Relaxed crystal structures

SrGa6Al6O19 (P63/mmc), relaxed in r2SCAN:
{"group": "P6_3/mmc", "cell": {"a": 5.676, "c": 22.485}, "sites": [["Sr", "2c", "1/3", "2/3", 0.25], ["Ga", "2a", 0, 0, 0], ["Ga", "2b", 0, 0, 0.25], ["Ga", "4f", "1/3", "2/3", 0.5276], ["Ga", "4f", "1/3", "2/3", 0.6883], ["Al", "12k", 0.1681, 0.3362, 0.109], ["O", "4e", 0, 0, 0.147], ["O", "4f", "1/3", "2/3", 0.0561], ["O", "6h", 0.8168, 0.6336, 0.25], ["O", "12k", 0.154, 0.308, 0.5544], ["O", "12k", 0.493, 0.986, 0.1475]]}

SrLa5Ga5HfO18 (P3), relaxed in r2SCAN:
{"group": "P3", "cell": {"a": 5.574, "c": 13.51}, "sites": [["Hf", "1a", 0, 0, 0.0034], ["Ga", "1b", "1/3", "2/3", 0.1703], ["Ga", "1c", "2/3", "1/3", 0.335], ["Ga", "1a", 0, 0, 0.5011], ["Ga", "1b", "1/3", "2/3", 0.665], ["Ga", "1c", "2/3", "1/3", 0.8304], ["Sr", "1c", "2/3", "1/3", 0.0954], ["La", "1a", 0, 0, 0.2589], ["La", "1b", "1/3", "2/3", 0.4161], ["La", "1c", "2/3", "1/3", 0.5816], ["La", "1a", 0, 0, 0.7434], ["La", "1b", "1/3", "2/3", 0.9101], ["O", "3d", 0.1189, 0.3415, 0.087], ["O", "3d", 0.5618, -0.0049, 0.2568], ["O", "3d", 0.7717, 0.6668, 0.4193], ["O", "3d", 0.2294, 0.3322, 0.5839], ["O", "3d", 0.4353, -0.0013, 0.748], ["O", "3d", 0.8987, 0.6649, 0.9101]]}

SrLa5Ga5SiO18 (P3), relaxed in r2SCAN:
{"group": "P3", "cell": {"a": 5.471, "c": 13.268}, "sites": [["Si", "1a", 0, 0, 0.0015], ["Ga", "1b", "1/3", "2/3", 0.1633], ["Ga", "1c", "2/3", "1/3", 0.3308], ["Ga", "1a", 0, 0, 0.5003], ["Ga", "1b", "1/3", "2/3", 0.6689], ["Ga", "1c", "2/3", "1/3", 0.8383], ["Sr", "1c", "2/3", "1/3", 0.0852], ["La", "1a", 0, 0, 0.2467], ["La", "1b", "1/3", "2/3", 0.4139], ["La", "1c", "2/3", "1/3", 0.5831], ["La", "1a", 0, 0, 0.7523], ["La", "1b", "1/3", "2/3", 0.9192], ["O", "3d", 0.1233, 0.3146, 0.077], ["O", "3d", 0.5501, -0.0052, 0.249], ["O", "3d", 0.7774, 0.6657, 0.4169], ["O", "3d", 0.2225, 0.3325, 0.586], ["O", "3d", 0.4494, -0.0006, 0.7556], ["O", "3d", 0.8866, 0.69, 0.9204]]}

Sr2La10Ga10HfSiO36 (P3), relaxed in r2SCAN:
{"group": "P3", "cell": {"a": 5.521, "c": 26.768}, "sites": [["Si", "1a", 0, 0, 0], ["Hf", "1b", "1/3", "2/3", 0.0839], ["Ga", "1c", "2/3", "1/3", 0.1696], ["Ga", "1a", 0, 0, 0.2528], ["Ga", "1b", "1/3", "2/3", 0.3373], ["Ga", "1c", "2/3", "1/3", 0.42], ["Ga", "1a", 0, 0, 0.5032], ["Ga", "1b", "1/3", "2/3", 0.5865], ["Ga", "1c", "2/3", "1/3", 0.6697], ["Ga", "1a", 0, 0, 0.7529], ["Ga", "1b", "1/3", "2/3", 0.8361], ["Ga", "1c", "2/3", "1/3", 0.9188], ["La", "1c", "2/3", "1/3", 0.0393], ["Sr", "1a", 0, 0, 0.1312], ["La", "1b", "1/3", "2/3", 0.2147], ["La", "1c", "2/3", "1/3", 0.2946], ["La", "1a", 0, 0, 0.3784], ["La", "1b", "1/3", "2/3", 0.4618], ["La", "1c", "2/3", "1/3", 0.5449], ["La", "1a", 0, 0, 0.6281], ["La", "1b", "1/3", "2/3", 0.7114], ["La", "1c", "2/3", "1/3", 0.7948], ["La", "1a", 0, 0, 0.8775], ["Sr", "1b", "1/3", "2/3", 0.9558], ["O", "3d", 0.1129, 0.3076, 0.0389], ["O", "3d", 0.548, 0.0091, 0.126], ["O", "3d", 0.7702, 0.6625, 0.2125], ["O", "3d", 0.2261, 0.3343, 0.2949], ["O", "3d", 0.4392, 0, 0.3784], ["O", "3d", 0.894, 0.6667, 0.4616], ["O", "3d", 0.1061, 0.3334, 0.5448], ["O", "3d", 0.5605, 0, 0.628], ["O", "3d", 0.7731, 0.6668, 0.7112], ["O", "3d", 0.2249, 0.3331, 0.7946], ["O", "3d", 0.447, 0.0047, 0.8772], ["O", "3d", 0.8782, 0.6846, 0.9625]]}

SrLa4AcGa5HfO18 (P3), relaxed in r2SCAN:
{"group": "P3", "cell": {"a": 5.586, "c": 13.55}, "sites": [["Hf", "1a", 0, 0, 0.003], ["Ga", "1b", "1/3", "2/3", 0.1707], ["Ga", "1c", "2/3", "1/3", 0.3347], ["Ga", "1a", 0, 0, 0.4995], ["Ga", "1b", "1/3", "2/3", 0.6624], ["Ga", "1c", "2/3", "1/3", 0.8283], ["Sr", "1c", "2/3", "1/3", 0.0963], ["La", "1a", 0, 0, 0.2584], ["La", "1b", "1/3", "2/3", 0.4153], ["La", "1c", "2/3", "1/3", 0.5808], ["La", "1a", 0, 0, 0.7414], ["Ac", "1b", "1/3", "2/3", 0.9104], ["O", "3d", 0.1218, 0.3412, 0.0871], ["O", "3d", 0.5618, -0.0045, 0.2563], ["O", "3d", 0.7714, 0.6671, 0.418], ["O", "3d", 0.2288, 0.3318, 0.582], ["O", "3d", 0.4387, 0.0001, 0.7448], ["O", "3d", 0.8791, 0.6654, 0.9088]]}

SrLa4AcGa5HfO18 (P1), no spin, relaxed in r2SCAN:
{"group": "P1", "cell": {"a": 5.586, "b": 9.63, "c": 13.622, "alpha": 90.08, "beta": 90.05, "gamma": 90.04}, "sites": [["Sr", "1a", 0.0022, 0.0011, -0.0045], ["Sr", "1a", 0.499, 0.511, 0.9867], ["La", "1a", 0.0025, 0.3347, 0.6757], ["La", "1a", 0.0036, 0.6668, 0.3497], ["La", "1a", 0.0108, 0.6789, 0.8238], ["La", "1a", 0.0137, 0.0109, 0.5013], ["Ac", "1a", 0.0126, 0.3412, 0.1719], ["La", "1a", 0.5059, 0.178, 0.341], ["La", "1a", 0.5044, 0.8441, 0.667], ["La", "1a", 0.5117, 0.1662, 0.833], ["La", "1a", 0.513, 0.5003, 0.5106], ["Ac", "1a", 0.5133, 0.8357, 0.1805], ["Ga", "1a", 0.0049, 0.3398, 0.916], ["Ga", "1a", 0.0079, 0.3396, 0.4239], ["Ga", "1a", 0.0103, 0.0052, 0.2578], ["Ga", "1a", 0.007, 0.0062, 0.7519], ["Ga", "1a", 0.0082, 0.6726, 0.5869], ["Ga", "1a", 0.5059, 0.8382, 0.9153], ["Ga", "1a", 0.506, 0.5057, 0.7523], ["Ga", "1a", 0.508, 0.1726, 0.5871], ["Ga", "1a", 0.5085, 0.5063, 0.258], ["Ga", "1a", 0.508, 0.8393, 0.4242], ["Hf", "1a", 0.0075, 0.6716, 0.0832], ["Hf", "1a", 0.5084, 0.1715, 0.0834], ["O", "1a", 0.0788, 0.1764, 0.8294], ["O", "1a", 0.079, 0.5089, 0.5026], ["O", "1a", 0.0647, 0.8417, 0.1743], ["O", "1a", 0.2228, 0.4555, 0.8337], ["O", "1a", 0.2464, 0.1127, 0.1831], ["O", "1a", 0.2399, 0.7406, 0.9798], ["O", "1a", 0.232, 0.7893, 0.5083], ["O", "1a", 0.2487, 0.4034, 0.3264], ["O", "1a", 0.2501, 0.0673, 0.6534], ["O", "1a", 0.2648, 0.2832, 0.0057], ["O", "1a", 0.2647, 0.9007, 0.8161], ["O", "1a", 0.2682, 0.2337, 0.4889], ["O", "1a", 0.2829, 0.6231, 0.672], ["O", "1a", 0.2821, 0.5727, 0.1577], ["O", "1a", 0.2831, 0.9558, 0.3461], ["O", "1a", 0.4373, 0.6751, 0.3389], ["O", "1a", 0.4368, 0.3418, 0.6662], ["O", "1a", 0.4484, 0.0031, 0.9974], ["O", "1a", 0.58, 0.0042, 0.5067], ["O", "1a", 0.5783, 0.6731, 0.8313], ["O", "1a", 0.5641, 0.3367, 0.1803], ["O", "1a", 0.7304, 0.7715, 0.0163], ["O", "1a", 0.7304, 0.3872, 0.8271], ["O", "1a", 0.7502, 0.0648, 0.1709], ["O", "1a", 0.7336, 0.7216, 0.5002], ["O", "1a", 0.7472, 0.4435, 0.3573], ["O", "1a", 0.7495, 0.1123, 0.6838], ["O", "1a", 0.7577, 0.9428, 0.8443], ["O", "1a", 0.7667, 0.2777, 0.52], ["O", "1a", 0.7761, 0.2298, 0.9926], ["O", "1a", 0.7766, 0.6044, 0.1945], ["O", "1a", 0.7829, 0.5561, 0.6646], ["O", "1a", 0.7837, 0.8906, 0.3375], ["O", "1a", 0.9398, 0.1711, 0.3426], ["O", "1a", 0.938, 0.8373, 0.6695], ["O", "1a", 0.9443, 0.4983, 0.003]]}
